Relaxed structures from a DFT study of AlH3(NEtMe2) adsorbed on α-cristobalite SiO2(101) with 4.9 single silanols per nm²

They can include metastable forms and reference structures, such as a clean host or a free molecule. Learned potentials proposed many of the starting structures, and made any amorphous part.

A slab (AlC4H30NO64Si32), relaxed in r2SCAN+rVV10 with the first 40 atoms held:
132
Lattice="12.8567 0 0 -2.0524 12.6918 0 0 0 29" pbc="T T F"
H 7.08 2.814 5
H 3.353 5.987 5
H -0.375 9.16 5
H 8.755 12.333 5
H 1.73 0.184 5.474
H 10.859 3.357 5.474
H 7.132 6.53 5.474
H 3.405 9.703 5.474
O 5.86 1.102 6.332
O 2.133 4.275 6.332
O 11.262 7.448 6.332
O 7.535 10.621 6.332
Si 6.589 2.542 6.355
Si 2.862 5.715 6.355
Si -0.866 8.888 6.355
Si 8.264 12.061 6.355
Si 2.254 0.294 6.843
O 9.267 0.518 6.773
Si 11.383 3.467 6.843
O 5.539 3.691 6.773
Si 7.656 6.64 6.843
O 1.812 6.864 6.773
Si 3.929 9.813 6.843
O 10.941 10.037 6.773
O 0 2.816 6.898
O 9.129 5.989 6.898
O 5.402 9.162 6.898
O 1.675 12.335 6.898
Si 5.232 0.017 7.345
O 2.383 1.84 7.29
Si 1.505 3.19 7.345
O 11.512 5.013 7.29
Si 10.634 6.363 7.345
O 7.785 8.186 7.29
Si 6.907 9.536 7.345
O 4.058 11.358 7.29
O 7.806 2.577 7.414
O 4.078 5.75 7.414
O 0.351 8.923 7.414
O 9.48 12.096 7.414
Si 9.108 1.721 7.849
Si 1.649 8.065 7.848
O 10.408 2.678 7.862
Si 5.378 4.892 7.854
O 6.679 5.849 7.864
O 2.954 9.017 7.866
Si 10.777 11.237 7.853
O -0.774 12.189 7.865
O 5.265 0.627 8.839
O 1.534 3.831 8.824
O 10.671 7.009 8.82
O 6.902 10.167 8.833
O 8.939 1.15 9.347
O 1.433 7.476 9.334
O 10.552 10.669 9.349
O 5.19 4.329 9.358
O 0.133 2.106 10.219
O 9.178 5.347 10.194
Si 9.984 6.75 10.25
Si 4.613 0.376 10.292
Si 0.874 3.545 10.262
O 5.489 8.525 10.314
Si 6.271 9.949 10.3
O 1.748 11.665 10.268
O 3.599 1.596 10.613
O -0.184 4.715 10.61
O 8.976 7.959 10.587
O 5.266 11.153 10.668
Si 9.422 1.384 10.876
Si 5.669 4.52 10.894
Si 1.917 7.653 10.867
Si 11.062 10.838 10.877
O -0.324 10.204 11.041
O 10.889 0.761 11.13
O 7.144 3.913 11.127
O 3.398 7.039 11.05
O 9.552 2.955 11.234
Si 8.688 4.311 11.348
O 5.782 6.086 11.292
O 2.042 9.212 11.271
O -1.664 12.393 11.295
O 5.755 0.385 11.434
Si 12.442 1.099 11.373
O 2.035 3.582 11.389
O 11.134 6.726 11.389
Si 4.917 7.442 11.368
O 7.459 9.955 11.395
Si 1.208 10.594 11.362
Si -0.403 5.858 11.737
O 8.357 0.647 11.825
Si 3.359 2.724 11.75
O 4.624 3.727 11.84
O 0.867 6.851 11.795
Si 8.756 9.064 11.754
Si 5.074 12.292 11.82
O 10.042 10.042 11.85
O -0.179 1.811 12.824
O 8.91 5.02 12.802
O 1.393 11.24 12.844
O 5.024 8.094 12.883
H 0.73 1.771 13.155
O 3.008 2.005 13.171
H 9.81 4.97 13.152
O -0.734 5.155 13.172
H 8.669 7.39 13.238
H 5.917 8.255 13.223
O 8.415 8.317 13.158
H 3.436 1.16 13.348
H -0.4 4.259 13.3
O 5.019 11.682 13.306
H 2.052 10.761 13.388
H 4.389 10.975 13.534
H 0.67 8.457 13.78
H 2.712 7.2 13.87
H 3.275 9.915 14.003
H -0.784 9.228 14.419
Al 3.531 8.381 14.545
C 0.085 8.622 14.683
H -0.278 7.652 15.024
H 1.136 10.354 15.393
H 4.783 8.181 15.518
C 0.882 9.352 15.745
H 1.456 6.723 16.035
N 2.166 8.704 16.137
H 3.067 10.535 16.645
H 0.279 9.475 16.655
C 1.917 7.391 16.759
H 2.871 6.963 17.068
C 2.828 9.584 17.119
H 3.751 9.118 17.456
H 1.267 7.496 17.635
H 2.168 9.764 17.976

A slab (AlC4H30NO64Si32), relaxed in r2SCAN+rVV10 with the first 40 atoms held:
132
Lattice="12.8567 0 0 -2.0524 12.6918 0 0 0 29" pbc="T T F"
H 7.08 2.814 5
H 3.353 5.987 5
H -0.375 9.16 5
H 8.755 12.333 5
H 1.73 0.184 5.474
H 10.859 3.357 5.474
H 7.132 6.53 5.474
H 3.405 9.703 5.474
O 5.86 1.102 6.332
O 2.133 4.275 6.332
O 11.262 7.448 6.332
O 7.535 10.621 6.332
Si 6.589 2.542 6.355
Si 2.862 5.715 6.355
Si -0.866 8.888 6.355
Si 8.264 12.061 6.355
Si 2.254 0.294 6.843
O 9.267 0.518 6.773
Si 11.383 3.467 6.843
O 5.539 3.691 6.773
Si 7.656 6.64 6.843
O 1.812 6.864 6.773
Si 3.929 9.813 6.843
O 10.941 10.037 6.773
O 0 2.816 6.898
O 9.129 5.989 6.898
O 5.402 9.162 6.898
O 1.675 12.335 6.898
Si 5.232 0.017 7.345
O 2.383 1.84 7.29
Si 1.505 3.19 7.345
O 11.512 5.013 7.29
Si 10.634 6.363 7.345
O 7.785 8.186 7.29
Si 6.907 9.536 7.345
O 4.058 11.358 7.29
O 7.806 2.577 7.414
O 4.078 5.75 7.414
O 0.351 8.923 7.414
O 9.48 12.096 7.414
Si 5.38 4.892 7.85
Si 9.103 1.718 7.851
O 10.408 2.671 7.865
O 6.679 5.851 7.864
Si 1.652 8.065 7.853
O 2.953 9.021 7.863
Si 10.78 11.238 7.856
O -0.775 12.193 7.863
O 5.252 0.661 8.822
O 1.502 3.815 8.835
O 10.651 7.024 8.812
O 6.929 10.185 8.82
O 8.877 1.142 9.341
O 5.206 4.309 9.346
O 1.483 7.491 9.358
O 10.598 10.668 9.358
O 9.225 5.347 10.237
O 5.453 8.545 10.236
O 1.722 11.718 10.248
Si 4.574 0.436 10.263
O 0.084 2.194 10.346
Si 0.865 3.609 10.303
Si 9.983 6.778 10.252
Si 6.249 9.957 10.258
O 3.571 1.657 10.591
O -0.138 4.831 10.639
O 8.946 7.974 10.582
O 5.237 11.168 10.591
Si 9.383 1.345 10.867
Si 5.69 4.54 10.875
Si 1.943 7.725 10.893
Si 11.057 10.883 10.899
O 10.844 0.697 11.049
O 7.161 3.942 11.141
O 9.526 2.911 11.235
O 5.796 6.114 11.221
O 3.413 7.121 11.189
O 2.058 9.295 11.248
O -0.327 10.276 11.159
O -1.69 12.444 11.284
O 5.732 0.451 11.392
Si 12.359 1.116 11.418
O 2.053 3.648 11.405
Si 8.716 4.298 11.374
O 11.154 6.836 11.362
Si 4.971 7.489 11.37
O 7.404 9.964 11.392
Si 1.218 10.669 11.382
Si 8.726 9.094 11.733
Si 5.004 12.286 11.743
O 8.33 0.584 11.835
Si 3.369 2.769 11.755
O 4.635 3.777 11.832
Si -0.399 5.968 11.767
O 10.002 10.079 11.832
O 0.892 6.953 11.854
O 8.96 4.974 12.836
O 5.246 8.139 12.843
O 12.378 1.713 12.916
O 1.458 11.335 12.851
H 6.177 8.146 13.118
O 8.356 8.362 13.144
O 3.106 2.07 13.19
H 9.868 4.928 13.173
O -0.803 5.337 13.198
H 2.374 11.333 13.162
O 4.642 11.56 13.157
H 3.308 1.136 13.304
H 0.311 2.107 13.305
H 8.771 7.511 13.327
H 5.094 10.736 13.365
H 2.722 5.378 13.452
H -0.207 4.716 13.68
H 2.928 8.114 13.991
H 4.115 6.206 14.185
C 3.356 5.435 14.337
H 0.744 3.833 14.429
H 3.844 4.473 14.492
H 0.943 6.629 14.472
H 1.563 8.971 14.696
C 2.325 8.215 14.893
C 1.627 6.921 15.269
N 2.516 5.742 15.518
H 2.964 8.595 15.692
Al 1.369 4.126 15.907
H 1.032 7.05 16.175
H 2.429 3.031 16.366
H 4.067 6.803 16.519
C 3.384 5.969 16.695
H 3.963 5.066 16.883
H 0.304 4.689 16.953
H 2.761 6.182 17.564

A slab (AlC4H30NO64Si32), relaxed in r2SCAN+rVV10 with the first 40 atoms held:
132
Lattice="12.8567 0 0 -2.0524 12.6918 0 0 0 29" pbc="T T F"
H 7.08 2.814 5
H 3.353 5.987 5
H -0.375 9.16 5
H 8.755 12.333 5
H 1.73 0.184 5.474
H 10.859 3.357 5.474
H 7.132 6.53 5.474
H 3.405 9.703 5.474
O 5.86 1.102 6.332
O 2.133 4.275 6.332
O 11.262 7.448 6.332
O 7.535 10.621 6.332
Si 6.589 2.542 6.355
Si 2.862 5.715 6.355
Si -0.866 8.888 6.355
Si 8.264 12.061 6.355
Si 2.254 0.294 6.843
O 9.267 0.518 6.773
Si 11.383 3.467 6.843
O 5.539 3.691 6.773
Si 7.656 6.64 6.843
O 1.812 6.864 6.773
Si 3.929 9.813 6.843
O 10.941 10.037 6.773
O 0 2.816 6.898
O 9.129 5.989 6.898
O 5.402 9.162 6.898
O 1.675 12.335 6.898
Si 5.232 0.017 7.345
O 2.383 1.84 7.29
Si 1.505 3.19 7.345
O 11.512 5.013 7.29
Si 10.634 6.363 7.345
O 7.785 8.186 7.29
Si 6.907 9.536 7.345
O 4.058 11.358 7.29
O 7.806 2.577 7.414
O 4.078 5.75 7.414
O 0.351 8.923 7.414
O 9.48 12.096 7.414
Si 10.773 11.236 7.848
Si 9.108 1.719 7.853
O 10.408 2.676 7.864
Si 5.379 4.894 7.852
O 6.681 5.849 7.862
Si 1.65 8.065 7.855
O 2.953 9.02 7.863
O -0.775 12.185 7.867
O 5.231 0.629 8.837
O 1.543 3.817 8.832
O 10.675 7.01 8.819
O 6.929 10.189 8.821
O 10.504 10.654 9.328
O 8.936 1.151 9.358
O 5.205 4.333 9.356
O 1.467 7.493 9.356
O 0.131 2.119 10.247
O 9.239 5.315 10.211
O 5.485 8.514 10.219
Si 4.596 0.406 10.304
Si 0.891 3.549 10.279
Si 10.011 6.738 10.257
Si 6.282 9.922 10.268
O 1.758 11.687 10.344
O 3.612 1.638 10.645
O -0.147 4.743 10.615
O 8.975 7.925 10.601
O 5.267 11.119 10.652
Si 11.056 10.811 10.84
Si 9.437 1.359 10.886
Si 5.693 4.55 10.885
Si 1.944 7.689 10.893
O -0.334 10.159 10.921
O 10.904 0.741 11.129
O 7.164 3.932 11.127
O 3.424 7.088 11.123
O -1.649 12.366 11.249
O 9.545 2.921 11.276
O 5.816 6.116 11.268
O 2.048 9.246 11.304
O 5.804 0.444 11.381
Si 12.462 1.07 11.374
O 2.036 3.58 11.421
Si 8.712 4.3 11.365
O 11.171 6.751 11.385
Si 4.965 7.484 11.365
O 7.449 9.925 11.386
Si 1.152 10.594 11.388
Si -0.369 5.883 11.745
Si 8.758 9.047 11.749
Si 5.065 12.288 11.749
O 8.39 0.579 11.843
Si 3.388 2.765 11.791
O 4.644 3.784 11.84
O 0.907 6.871 11.832
O 10.04 10.029 11.832
O -0.153 1.73 12.846
O 8.938 5.011 12.818
O 5.176 8.202 12.817
O 1.098 11.2 12.876
H 0.75 1.655 13.185
O 3.111 2.095 13.24
H 9.844 4.968 13.156
O -0.727 5.174 13.171
H 6.076 8.164 13.169
O 8.405 8.319 13.163
H 4.915 10.615 13.24
O 4.811 11.577 13.217
H -0.336 4.31 13.339
H 8.718 7.414 13.275
H 1.798 10.991 13.536
H 3.832 1.523 13.587
H 5.134 0.764 14.103
H 2.806 10.787 14.666
Al 3.569 12.189 14.972
H 2.858 0.935 15.511
H 0.586 11.876 15.542
H 5.569 2.309 15.882
H 4.878 12.234 15.883
C 2.933 0.049 16.136
H 3.887 2.66 16.286
N 2.268 12.558 16.601
C 4.847 2.345 16.696
H 1.967 10.495 16.881
H 2.254 0.15 16.99
C 4.764 1.021 17.43
H 5.17 3.111 17.402
C 2.323 11.352 17.45
H 5.749 0.754 17.817
H 3.354 11.174 17.753
H 4.079 1.101 18.286
H 1.699 11.485 18.341

A slab (AlC4H30NO64Si32), relaxed in r2SCAN+rVV10 with the first 40 atoms held:
132
Lattice="12.8567 0 0 -2.0524 12.6918 0 0 0 29" pbc="T T F"
H 7.08 2.814 5
H 3.353 5.987 5
H -0.375 9.16 5
H 8.755 12.333 5
H 1.73 0.184 5.474
H 10.859 3.357 5.474
H 7.132 6.53 5.474
H 3.405 9.703 5.474
O 5.86 1.102 6.332
O 2.133 4.275 6.332
O 11.262 7.448 6.332
O 7.535 10.621 6.332
Si 6.589 2.542 6.355
Si 2.862 5.715 6.355
Si -0.866 8.888 6.355
Si 8.264 12.061 6.355
Si 2.254 0.294 6.843
O 9.267 0.518 6.773
Si 11.383 3.467 6.843
O 5.539 3.691 6.773
Si 7.656 6.64 6.843
O 1.812 6.864 6.773
Si 3.929 9.813 6.843
O 10.941 10.037 6.773
O 0 2.816 6.898
O 9.129 5.989 6.898
O 5.402 9.162 6.898
O 1.675 12.335 6.898
Si 5.232 0.017 7.345
O 2.383 1.84 7.29
Si 1.505 3.19 7.345
O 11.512 5.013 7.29
Si 10.634 6.363 7.345
O 7.785 8.186 7.29
Si 6.907 9.536 7.345
O 4.058 11.358 7.29
O 7.806 2.577 7.414
O 4.078 5.75 7.414
O 0.351 8.923 7.414
O 9.48 12.096 7.414
Si 10.774 11.24 7.845
Si 9.107 1.718 7.85
O 10.407 2.676 7.863
Si 5.375 4.89 7.853
O 6.679 5.844 7.865
Si 1.651 8.067 7.855
O 2.955 9.02 7.864
O -0.772 12.185 7.866
O 5.283 0.632 8.835
O 1.551 3.839 8.819
O 10.64 6.991 8.835
O 6.932 10.171 8.826
O 8.934 1.126 9.342
O 5.163 4.311 9.346
O 10.517 10.679 9.337
O 1.465 7.518 9.365
O 0.144 2.104 10.183
Si 4.667 0.357 10.297
Si 0.9 3.534 10.256
O 9.191 5.336 10.271
Si 10.004 6.734 10.295
O 5.544 8.47 10.262
Si 6.305 9.903 10.284
O 1.861 11.616 10.279
O 3.62 1.543 10.63
O -0.152 4.698 10.627
O 9.025 7.953 10.69
O 5.275 11.09 10.652
Si 11.086 10.86 10.836
Si 9.437 1.343 10.866
Si 5.67 4.478 10.876
Si 1.951 7.678 10.902
O -0.307 10.198 10.919
O 10.915 0.732 11.093
O 7.137 3.836 11.057
O 3.438 7.092 11.111
O 9.552 2.912 11.226
Si 12.461 1.097 11.338
O 5.795 6.037 11.28
O -1.61 12.411 11.261
O 5.825 0.388 11.421
O 2.058 3.539 11.384
Si 8.663 4.254 11.364
O 11.189 6.686 11.394
Si 4.988 7.43 11.377
O 2.017 9.22 11.385
O 7.48 9.921 11.39
Si 1.191 10.611 11.356
O 8.408 0.565 11.831
Si 3.377 2.678 11.756
O 4.635 3.69 11.84
Si -0.345 5.841 11.758
O 0.947 6.808 11.825
Si 8.812 9.106 11.809
Si 5.107 12.233 11.796
O 10.086 10.108 11.861
O -0.178 1.82 12.789
O 1.248 11.396 12.78
O 8.758 4.861 12.864
O 5.165 8.098 12.858
H 0.729 1.789 13.125
O 3.03 1.96 13.179
H -0.484 4.17 13.222
O -0.598 5.129 13.208
H 9.614 5.181 13.162
H 6.063 8.112 13.214
H 3.374 1.065 13.288
H -0.726 8.342 13.269
O 8.536 8.464 13.268
H 4.745 10.623 13.285
O 4.977 11.556 13.26
H 0.677 11.072 13.504
H 9.16 8.668 13.985
H 1.806 9.065 14.109
H 3.097 7.959 14.531
H 0.948 6.776 14.603
Al -1.003 9.142 14.599
H -0.298 10.591 14.717
C 2.219 8.473 14.926
H 10.343 9.132 15.164
H 11.715 6.302 15.358
C 1.232 7.439 15.421
H 2.558 9.15 15.71
N -0.049 8 15.965
H 1.676 6.824 16.214
C -0.939 6.854 16.276
H 10.986 7.223 16.699
H -0.446 6.188 16.992
H 0.834 9.622 16.989
C 0.193 8.771 17.203
H -0.76 9.137 17.584
H 0.664 8.133 17.958
